Relaxed structures: Fm-3m Au(111) on I-42d CuAlS2(101)

8 cells of Au(111) on 2 of CuAlS2(101), with [1-21] along [010]; the film is strained by +4.8% and +0.6% in the plane and −3.5% along its normal. The learned potential PET-MAD placed the film on the substrate, for up to three pairs of terminations. DFT then relaxed up to 6 Å on each side of the interface, with the rest of the substrate held and the rest of the film rigid, and the same atoms of each slab alone.

The interface (Al16Au40Cu16S32), relaxed in r2SCAN+rVV10:
104
Lattice="5.2772 0 0 0 11.7037 0 0 0 43.2" pbc="T T F"
S 1.328 1.626 7.145
S 3.966 7.478 7.145
S 1.307 5.178 8.077
S 3.946 11.03 8.077
Al 2.225 3.203 8.303
Al 4.864 9.055 8.303
Al 0.011 0.973 8.783
Al 2.65 6.825 8.783
S 4.05 2.791 9.486
S 1.412 8.643 9.486
Cu 0.157 4.574 9.945
Cu 2.795 10.426 9.945
S 1.29 0.417 10.599
S 3.929 6.269 10.599
Cu 2.597 2.208 11.149
Cu 5.235 8.059 11.149
S 1.332 4.004 11.825
S 3.97 9.855 11.825
Al 2.639 5.755 12.373
Al 0 11.607 12.373
S 3.993 1.663 12.962
S 1.354 7.515 12.962
Al 0 3.424 13.551
Al 2.639 9.276 13.551
S 3.958 5.169 14.108
S 1.319 11.02 14.108
Cu 2.639 1.093 14.728
Cu 0 6.945 14.728
S 1.284 2.853 15.317
S 3.923 8.705 15.317
Cu 2.639 4.614 15.906
Cu 0 10.466 15.906
S 3.958 0.538 16.526
S 1.319 6.39 16.526
Al 0 2.283 17.084
Al 2.639 8.134 17.084
S 3.993 4.043 17.672
S 1.354 9.895 17.672
Al 0 5.803 18.261
Al 2.639 11.655 18.261
S 1.319 1.696 18.819
S 3.958 7.548 18.819
Cu 2.639 3.472 19.439
Cu 0 9.324 19.439
S 1.284 5.235 20.021
S 3.938 11.092 20.027
Cu 0.03 1.138 20.65
Cu 2.662 6.966 20.635
S 3.963 2.915 21.207
S 1.342 8.765 21.198
Al 5.275 4.668 21.792
Al 2.654 10.509 21.789
S 1.368 0.543 22.43
S 3.952 6.387 22.436
Al 0.025 8.136 22.918
Al 2.621 2.355 22.954
S 1.381 4.162 23.501
S 4.034 9.941 23.509
Cu 5.253 0.06 24.189
Cu 2.894 5.848 24.515
S 4.018 1.882 24.605
S 1.162 7.415 24.677
Cu 2.636 9.001 24.943
Cu 4.891 3.953 24.98
Au 0.849 11.631 26.732
Au 3.124 4.518 26.76
Au 0.5 5.6 26.81
Au 3.565 7.323 26.803
Au 0.777 8.837 26.833
Au 3.351 1.424 26.893
Au 3.515 10.29 26.938
Au 0.839 2.762 26.962
Au 4.272 2.927 29.124
Au 1.671 7.23 29.05
Au 1.696 10.153 29.147
Au 4.405 0.012 29.162
Au 1.724 1.351 29.18
Au 1.651 4.352 29.165
Au 4.278 5.812 29.176
Au 4.338 8.713 29.154
Au 5.255 1.409 31.415
Au 2.616 2.872 31.415
Au 5.255 4.335 31.415
Au 2.616 5.798 31.415
Au 5.255 7.261 31.415
Au 2.616 8.724 31.415
Au 5.255 10.187 31.415
Au 2.616 11.649 31.415
Au 3.51 1.405 33.697
Au 0.871 2.868 33.697
Au 3.51 4.331 33.697
Au 0.871 5.794 33.697
Au 3.51 7.257 33.697
Au 0.871 8.72 33.697
Au 3.51 10.183 33.697
Au 0.871 11.646 33.697
Au 1.767 1.406 36.025
Au 4.406 2.869 36.025
Au 1.767 4.332 36.025
Au 4.406 5.795 36.025
Au 1.767 7.258 36.025
Au 4.406 8.72 36.025
Au 1.767 10.184 36.025
Au 4.406 11.646 36.025

The strained slab of Fm-3m Au(111) alone (Au40), relaxed in r2SCAN+rVV10:
40
Lattice="5.2772 0 0 0 11.7037 0 0 0 22.4" pbc="T T F"
Au 3.363 1.417 6.641
Au 0.72 2.88 6.641
Au 3.359 4.342 6.64
Au 0.721 5.806 6.641
Au 3.361 7.268 6.642
Au 0.722 8.733 6.642
Au 3.361 10.195 6.642
Au 0.725 11.658 6.64
Au 1.645 1.419 8.932
Au 4.282 2.883 8.933
Au 1.643 4.345 8.932
Au 4.28 5.807 8.932
Au 1.641 7.271 8.932
Au 4.281 8.733 8.932
Au 1.645 10.197 8.933
Au 4.285 11.66 8.932
Au 5.21 1.42 11.199
Au 2.571 2.883 11.199
Au 5.21 4.346 11.199
Au 2.571 5.809 11.199
Au 5.21 7.272 11.199
Au 2.571 8.735 11.199
Au 5.21 10.198 11.199
Au 2.571 11.661 11.199
Au 3.465 1.417 13.481
Au 0.826 2.88 13.481
Au 3.465 4.343 13.481
Au 0.826 5.806 13.481
Au 3.465 7.269 13.481
Au 0.826 8.732 13.481
Au 3.465 10.194 13.481
Au 0.826 11.658 13.481
Au 1.722 1.417 15.809
Au 4.361 2.88 15.809
Au 1.722 4.343 15.809
Au 4.361 5.806 15.809
Au 1.722 7.269 15.809
Au 4.361 8.732 15.809
Au 1.722 10.195 15.809
Au 4.361 11.658 15.809

The interface (Al16Au40Cu16S32), relaxed in r2SCAN+rVV10:
104
Lattice="5.2772 0 0 0 11.7037 0 0 0 43.2" pbc="T T F"
S 3.625 3.98 7.115
S 0.986 9.832 7.115
Cu 5.18 2.683 7.724
Cu 2.542 8.535 7.724
Cu 4.951 5.254 8.353
Cu 2.312 11.106 8.353
S 1.429 1.525 8.654
S 4.068 7.377 8.654
Al 2.724 3.387 9.057
Al 0.085 9.239 9.057
S 1.389 5.112 9.771
S 4.028 10.964 9.771
Al 5.268 1.062 10.352
Al 2.629 6.914 10.352
S 3.947 2.801 10.91
S 1.308 8.653 10.91
Cu 5.276 4.571 11.514
Cu 2.637 10.423 11.514
S 1.284 0.474 12.109
S 3.923 6.326 12.109
Cu 2.639 2.234 12.698
Cu 0 8.086 12.698
S 1.319 4.01 13.317
S 3.958 9.862 13.317
Al 2.639 5.755 13.875
Al 0 11.607 13.875
S 3.993 1.663 14.464
S 1.354 7.515 14.464
Al 0 3.424 15.053
Al 2.639 9.276 15.053
S 3.958 5.169 15.611
S 1.319 11.02 15.611
Cu 2.639 1.093 16.23
Cu 0 6.945 16.23
S 1.284 2.853 16.819
S 3.923 8.705 16.819
Cu 2.639 4.614 17.408
Cu 0 10.466 17.408
S 3.958 0.538 18.028
S 1.319 6.39 18.028
Al 0 2.283 18.585
Al 2.639 8.134 18.585
S 3.993 4.043 19.174
S 1.354 9.895 19.174
Al 2.631 11.667 19.748
Al 0.008 5.803 19.767
S 1.317 1.701 20.335
S 3.955 7.537 20.334
Cu 5.27 9.321 20.939
Cu 2.654 3.467 20.964
S 1.29 5.236 21.535
S 3.932 11.108 21.483
Cu 0.048 1.123 22.172
Cu 2.703 6.957 22.182
S 1.347 8.732 22.693
S 3.97 2.888 22.757
Al 2.567 10.557 23.203
Al 5.217 4.694 23.272
S 1.355 0.576 23.967
S 4.017 6.46 23.991
Al 0.089 8.22 24.521
Al 2.756 2.27 24.591
S 4.15 10.113 24.701
S 1.418 4.115 24.867
Au 3.568 1.326 26.746
Au 3.878 6.96 26.828
Au 1.115 8.397 26.76
Au 0.89 11.446 26.834
Au 1.281 5.609 26.905
Au 0.875 2.58 26.952
Au 3.792 4.121 26.966
Au 3.411 10.03 26.96
Au 4.594 8.5 29.136
Au 4.516 11.42 29.141
Au 1.925 1.124 29.155
Au 4.556 2.584 29.235
Au 1.964 4.07 29.19
Au 4.664 5.571 29.191
Au 2.031 7.029 29.163
Au 1.848 9.925 29.171
Au 0.225 1.149 31.444
Au 2.864 2.612 31.444
Au 0.225 4.075 31.444
Au 2.864 5.538 31.444
Au 0.225 7.001 31.444
Au 2.864 8.464 31.444
Au 0.225 9.927 31.444
Au 2.864 11.389 31.444
Au 3.757 1.145 33.726
Au 1.118 2.608 33.726
Au 3.757 4.071 33.726
Au 1.118 5.534 33.726
Au 3.757 6.997 33.726
Au 1.118 8.46 33.726
Au 3.757 9.923 33.726
Au 1.118 11.386 33.726
Au 2.014 1.146 36.054
Au 4.653 2.609 36.054
Au 2.014 4.072 36.054
Au 4.653 5.535 36.054
Au 2.014 6.998 36.054
Au 4.653 8.46 36.054
Au 2.014 9.924 36.054
Au 4.653 11.386 36.054
